Relaxed surfaces of Pd5Bi (P-3m1)

Miller indices refer to the conventional cell with roughly a = 5.7 Å, c = 7.0 Å. A slab's termination, or an adsorbate's site, needn't be the most stable one. Unless it was free, the lattice is the bulk crystal's, which may come from another functional.

A (0001) slab (4 Bi and 20 Pd atoms), relaxed in RPBE:
24
Lattice="5.7997 0 0 -2.8999 5.0227 0 0 0 26.3815" pbc="T T F"
Bi 2.9 1.674 7.224
Pd 0 1.67 7.354
Pd -1.454 4.188 7.354
Pd 1.454 4.188 7.354
Pd 2.9 0.014 9.632
Pd 1.462 2.505 9.632
Pd 4.338 2.505 9.632
Pd 0 0 9.66
Pd 1.439 0.831 11.974
Pd 4.361 0.831 11.974
Bi 0 3.348 12.006
Pd 2.9 3.361 11.974
Pd 0 1.662 14.408
Bi 2.9 1.674 14.376
Pd -1.461 4.192 14.408
Pd 1.461 4.192 14.408
Pd 0 0 16.722
Pd -1.438 2.518 16.749
Pd 1.438 2.518 16.749
Pd 0 5.009 16.749
Pd 1.446 0.835 19.028
Pd 4.354 0.835 19.028
Pd 2.9 3.353 19.028
Bi 0 3.348 19.157

A (0001) slab with H added as an adsorbate (12 Bi, 1 H and 60 Pd atoms), relaxed in RPBE with the first 36 atoms held:
73
Lattice="0 10.0454 0 -8.6996 5.0227 0 0 0 26.3815" pbc="T T F"
Bi -2.9 1.674 5.974
Bi -5.8 6.697 5.974
Bi 0 6.697 5.974
Pd 0 1.67 6.104
Pd -7.254 4.188 6.104
Pd -4.346 4.188 6.104
Pd -1.454 4.188 6.104
Pd -2.9 6.692 6.104
Pd -7.246 9.211 6.104
Pd -4.354 9.211 6.104
Pd -1.446 9.211 6.104
Pd -5.8 11.715 6.104
Pd 0 0 8.41
Pd -4.338 2.505 8.382
Pd -1.462 2.505 8.382
Pd -5.8 5.036 8.382
Pd -2.9 5.023 8.41
Pd 0 5.036 8.382
Pd -7.238 7.527 8.382
Pd -4.362 7.527 8.382
Pd -1.438 7.527 8.382
Pd -5.8 10.045 8.41
Pd -2.9 10.059 8.382
Pd -7.261 12.55 8.382
Pd -1.439 0.831 10.724
Pd -2.9 3.361 10.724
Pd -7.26 5.854 10.724
Pd -4.339 5.854 10.724
Pd -1.461 5.854 10.724
Pd -5.8 8.384 10.724
Pd 0 8.384 10.724
Pd -7.239 10.876 10.724
Pd -4.361 10.876 10.724
Bi -5.8 3.348 10.756
Bi 0 3.348 10.756
Bi -2.9 8.371 10.756
Bi -2.9 1.674 13.129
Bi -5.8 6.697 13.12
Bi 0 6.697 13.12
Pd -0.001 1.661 13.161
Pd -7.258 4.19 13.158
Pd -4.338 4.191 13.161
Pd -1.461 4.191 13.161
Pd -2.9 6.687 13.158
Pd -7.241 9.213 13.158
Pd -4.36 9.215 13.161
Pd -1.439 9.215 13.161
Pd -5.799 11.707 13.161
Pd -0.003 0.002 15.475
Pd -4.359 2.517 15.506
Pd -1.44 2.517 15.506
Pd -5.802 5.013 15.494
Pd -2.9 5.02 15.475
Pd -7.257 7.541 15.494
Pd -4.34 7.537 15.494
Pd -1.46 7.537 15.494
Pd -8.697 10.036 15.494
Pd -5.797 10.047 15.475
Pd -2.9 10.034 15.506
Pd -7.242 12.564 15.494
Pd -1.43 0.825 17.813
Pd -2.9 3.372 17.813
Pd -7.255 5.865 17.779
Pd -4.351 5.853 17.779
Pd -1.448 5.853 17.779
Pd -5.793 8.373 17.779
Pd -0.007 8.373 17.779
Pd -7.244 10.887 17.779
Pd -4.37 10.871 17.813
Bi -5.831 3.366 17.895
Bi -2.9 8.335 17.895
Bi -8.669 8.389 17.895
H -2.9 1.674 18.452

A (0001) slab with H added as an adsorbate (12 Bi, 1 H and 60 Pd atoms), relaxed in RPBE with the first 36 atoms held:
73
Lattice="0 10.0454 0 -8.6996 5.0227 0 0 0 26.3815" pbc="T T F"
Bi -2.9 1.674 5.974
Bi -5.8 6.697 5.974
Bi 0 6.697 5.974
Pd 0 1.67 6.104
Pd -7.254 4.188 6.104
Pd -4.346 4.188 6.104
Pd -1.454 4.188 6.104
Pd -2.9 6.692 6.104
Pd -7.246 9.211 6.104
Pd -4.354 9.211 6.104
Pd -1.446 9.211 6.104
Pd -5.8 11.715 6.104
Pd 0 0 8.41
Pd -4.338 2.505 8.382
Pd -1.462 2.505 8.382
Pd -5.8 5.036 8.382
Pd -2.9 5.023 8.41
Pd 0 5.036 8.382
Pd -7.238 7.527 8.382
Pd -4.362 7.527 8.382
Pd -1.438 7.527 8.382
Pd -5.8 10.045 8.41
Pd -2.9 10.059 8.382
Pd -7.261 12.55 8.382
Pd -1.439 0.831 10.724
Pd -2.9 3.361 10.724
Pd -7.26 5.854 10.724
Pd -4.339 5.854 10.724
Pd -1.461 5.854 10.724
Pd -5.8 8.384 10.724
Pd 0 8.384 10.724
Pd -7.239 10.876 10.724
Pd -4.361 10.876 10.724
Bi -5.8 3.348 10.756
Bi 0 3.348 10.756
Bi -2.9 8.371 10.756
Bi -2.898 1.673 13.128
Bi -5.801 6.696 13.128
Bi 0 6.699 13.128
Pd 0 1.661 13.172
Pd -7.261 4.192 13.172
Pd -4.34 4.193 13.157
Pd -1.461 4.191 13.157
Pd -2.899 6.685 13.157
Pd -7.239 9.214 13.157
Pd -4.36 9.215 13.157
Pd -1.439 9.215 13.172
Pd -5.801 11.707 13.157
Pd 0 0 15.486
Pd -4.356 2.515 15.497
Pd -1.439 2.518 15.51
Pd -5.799 5.01 15.51
Pd -2.9 5.023 15.472
Pd 0 5.015 15.497
Pd -7.26 7.541 15.51
Pd -4.343 7.538 15.497
Pd -1.461 7.54 15.51
Pd -5.8 10.045 15.472
Pd -2.901 10.033 15.51
Pd -7.238 12.562 15.51
Pd -1.454 0.839 17.837
Pd -2.896 3.352 17.78
Pd -7.246 5.862 17.837
Pd -4.348 5.855 17.78
Pd -1.455 5.861 17.78
Pd -5.803 8.375 17.78
Pd 0 8.367 17.837
Pd -7.245 10.884 17.78
Pd -4.351 10.878 17.78
Bi -5.778 3.336 17.902
Bi 0 3.373 17.902
Bi -2.921 8.359 17.902
H 0 0 18.539

A (0001) slab with S added as an adsorbate (12 Bi, 60 Pd and 1 S atoms), relaxed in RPBE with the first 36 atoms held:
73
Lattice="0 10.0454 0 -8.6996 5.0227 0 0 0 26.3815" pbc="T T F"
Bi -2.9 1.674 5.974
Bi -5.8 6.697 5.974
Bi 0 6.697 5.974
Pd 0 1.67 6.104
Pd -7.254 4.188 6.104
Pd -4.346 4.188 6.104
Pd -1.454 4.188 6.104
Pd -2.9 6.692 6.104
Pd -7.246 9.211 6.104
Pd -4.354 9.211 6.104
Pd -1.446 9.211 6.104
Pd -5.8 11.715 6.104
Pd 0 0 8.41
Pd -4.338 2.505 8.382
Pd -1.462 2.505 8.382
Pd -5.8 5.036 8.382
Pd -2.9 5.023 8.41
Pd 0 5.036 8.382
Pd -7.238 7.527 8.382
Pd -4.362 7.527 8.382
Pd -1.438 7.527 8.382
Pd -5.8 10.045 8.41
Pd -2.9 10.059 8.382
Pd -7.261 12.55 8.382
Pd -1.439 0.831 10.724
Pd -2.9 3.361 10.724
Pd -7.26 5.854 10.724
Pd -4.339 5.854 10.724
Pd -1.461 5.854 10.724
Pd -5.8 8.384 10.724
Pd 0 8.384 10.724
Pd -7.239 10.876 10.724
Pd -4.361 10.876 10.724
Bi -5.8 3.348 10.756
Bi 0 3.348 10.756
Bi -2.9 8.371 10.756
Bi -2.9 1.674 13.111
Bi -5.8 6.697 13.141
Bi 0 6.697 13.111
Pd 0 1.656 13.164
Pd -7.265 4.195 13.164
Pd -4.334 4.195 13.164
Pd -1.46 4.192 13.161
Pd -2.9 6.679 13.164
Pd -7.234 9.217 13.164
Pd -4.366 9.217 13.164
Pd -1.439 9.214 13.161
Pd -5.8 11.707 13.161
Pd -1.449 2.527 15.492
Pd -8.681 5.033 15.492
Pd -5.8 5.004 15.516
Pd -2.918 5.033 15.492
Pd -0.013 5.014 15.492
Pd -7.265 7.543 15.516
Pd -4.334 7.543 15.516
Pd -1.451 7.55 15.492
Pd -5.8 10.024 15.492
Pd -2.887 10.037 15.492
Pd -7.236 12.55 15.492
Pd -4.364 12.55 15.492
Pd -1.437 0.86 17.77
Pd -2.927 3.348 17.77
Pd -7.287 5.838 17.815
Pd -4.313 5.838 17.815
Pd -1.463 5.883 17.77
Pd -5.8 8.414 17.815
Pd -7.263 10.859 17.77
Pd -4.336 10.859 17.77
Pd -8.673 13.394 17.77
Bi -0.084 3.397 17.899
Bi -2.816 8.42 17.899
Bi -5.8 13.297 17.899
S -5.8 6.697 19.386

A (0001) slab with S added as an adsorbate (12 Bi, 60 Pd and 1 S atoms), relaxed in RPBE with the first 36 atoms held:
73
Lattice="0 10.0454 0 -8.6996 5.0227 0 0 0 26.3815" pbc="T T F"
Bi -2.9 1.674 5.974
Bi -5.8 6.697 5.974
Bi 0 6.697 5.974
Pd 0 1.67 6.104
Pd -7.254 4.188 6.104
Pd -4.346 4.188 6.104
Pd -1.454 4.188 6.104
Pd -2.9 6.692 6.104
Pd -7.246 9.211 6.104
Pd -4.354 9.211 6.104
Pd -1.446 9.211 6.104
Pd -5.8 11.715 6.104
Pd 0 0 8.41
Pd -4.338 2.505 8.382
Pd -1.462 2.505 8.382
Pd -5.8 5.036 8.382
Pd -2.9 5.023 8.41
Pd 0 5.036 8.382
Pd -7.238 7.527 8.382
Pd -4.362 7.527 8.382
Pd -1.438 7.527 8.382
Pd -5.8 10.045 8.41
Pd -2.9 10.059 8.382
Pd -7.261 12.55 8.382
Pd -1.439 0.831 10.724
Pd -2.9 3.361 10.724
Pd -7.26 5.854 10.724
Pd -4.339 5.854 10.724
Pd -1.461 5.854 10.724
Pd -5.8 8.384 10.724
Pd 0 8.384 10.724
Pd -7.239 10.876 10.724
Pd -4.361 10.876 10.724
Bi -5.8 3.348 10.756
Bi 0 3.348 10.756
Bi -2.9 8.371 10.756
Bi -2.893 1.67 13.125
Bi -5.807 6.693 13.125
Bi 0 6.705 13.125
Pd 0 1.661 13.175
Pd -7.261 4.192 13.175
Pd -4.337 4.191 13.157
Pd -1.461 4.193 13.157
Pd -2.901 6.683 13.157
Pd -7.239 9.216 13.157
Pd -4.362 9.214 13.157
Pd -1.438 9.215 13.175
Pd -5.799 11.706 13.157
Pd 0 0 15.501
Pd -4.342 2.507 15.49
Pd -1.43 2.518 15.515
Pd -5.804 5.002 15.515
Pd -2.9 5.023 15.473
Pd 0 5.032 15.49
Pd -7.27 7.54 15.515
Pd -4.358 7.53 15.49
Pd -1.465 7.548 15.515
Pd -5.8 10.045 15.473
Pd -2.895 10.025 15.515
Pd -7.234 12.571 15.515
Pd -2.883 3.359 17.776
Pd -4.349 5.84 17.776
Pd -1.468 5.869 17.776
Pd -5.817 8.382 17.776
Pd -7.232 10.892 17.776
Pd -4.351 10.862 17.776
Pd -1.493 0.862 17.856
Bi -5.728 3.307 17.899
Bi 0 3.431 17.899
Pd -7.207 5.885 17.856
Bi -2.971 8.33 17.899
Pd 0 8.322 17.856
S 0 0 19.418
